Relaxed structures: InAs0.3125P0.6875/In0.5Al0.5As on InP(001)

Each layer is strained to the substrate's lattice, and an alloy is one quasirandom cell.

A superlattice of the two layers (Al12As33In36P15), relaxed in r2SCAN:
96
Lattice="8.3226 0 0 0 8.3226 0 0 0 35.6079" pbc="T T T"
In 4.213 8.299 0.686
In 8.269 8.312 0.698
In 4.176 4.182 0.782
In 8.306 4.168 0.755
P 6.234 0.007 2.221
P 2.078 4.168 2.227
As 2.087 8.313 2.204
P 6.244 4.154 2.26
In 2.122 2.114 3.744
In 6.204 2.065 3.727
In 2.079 6.205 3.741
In 6.243 6.257 3.693
P 4.171 2.073 5.264
As 8.317 2.071 5.263
As 4.177 6.248 5.28
As 8.307 6.251 5.282
In 4.161 0.043 6.816
In 4.209 4.116 6.781
In 8.276 4.155 6.82
In 0.003 0.006 6.856
P 2.09 0.007 8.314
P 6.235 0.007 8.311
As 2.09 4.156 8.315
P 6.232 4.154 8.318
In 2.078 2.039 9.839
In 6.245 2.081 9.791
In 6.239 6.241 9.784
In 2.084 6.286 9.831
P 4.177 2.071 11.273
P 8.307 2.078 11.286
P 8.309 6.243 11.292
P 4.176 6.25 11.279
In 4.208 0.003 12.749
In 4.159 4.156 12.73
In 8.274 0.008 12.762
In 0.002 4.151 12.773
P 2.105 4.138 14.23
P 6.219 4.149 14.218
As 2.087 0.02 14.274
P 6.233 0.011 14.277
In 6.186 2.102 15.738
In 2.105 6.183 15.732
In 6.217 6.22 15.693
In 2.141 2.137 15.813
As 8.311 6.14 17.245
As 8.295 2.179 17.28
As 4.173 6.238 17.328
P 4.195 2.089 17.355
Al 4.18 0.037 18.635
Al 4.187 4.129 18.639
Al 8.295 4.173 18.683
In 8.301 8.308 18.712
As 2.092 4.153 19.953
As 2.21 0.013 20.077
As 6.226 4.244 20.051
As 6.106 8.241 20.159
Al 6.195 6.209 21.549
In 2.125 2.124 21.603
In 6.204 2.115 21.602
In 2.133 6.204 21.579
As 8.21 6.24 22.951
As 0.003 2.077 23.106
As 4.284 6.127 23.094
As 4.165 2.186 23.23
Al 4.196 4.197 24.612
In 8.281 4.206 24.603
In 4.198 8.28 24.612
In 8.28 8.273 24.604
As 2.185 4.281 26.012
As 6.128 4.167 26.131
As 2.076 8.215 26.13
As 6.241 0 26.248
In 2.119 2.12 27.523
Al 6.208 2.117 27.532
Al 2.116 6.21 27.518
Al 6.209 6.211 27.527
As 0.001 6.122 28.808
As 8.217 2.195 28.926
As 4.163 6.241 28.935
As 4.275 2.081 29.052
Al 4.19 4.197 30.348
Al 8.291 4.198 30.331
In 8.283 8.283 30.309
Al 4.196 8.286 30.354
As 2.075 4.17 31.628
As 6.246 4.287 31.738
As 2.168 8.319 31.715
As 6.15 8.207 31.842
In 2.097 2.108 33.241
In 6.227 2.117 33.232
In 2.089 6.22 33.262
Al 6.232 6.213 33.279
As 4.261 6.203 34.734
As 8.223 6.223 34.723
As 4.166 2.114 34.815
As 8.32 2.096 34.781
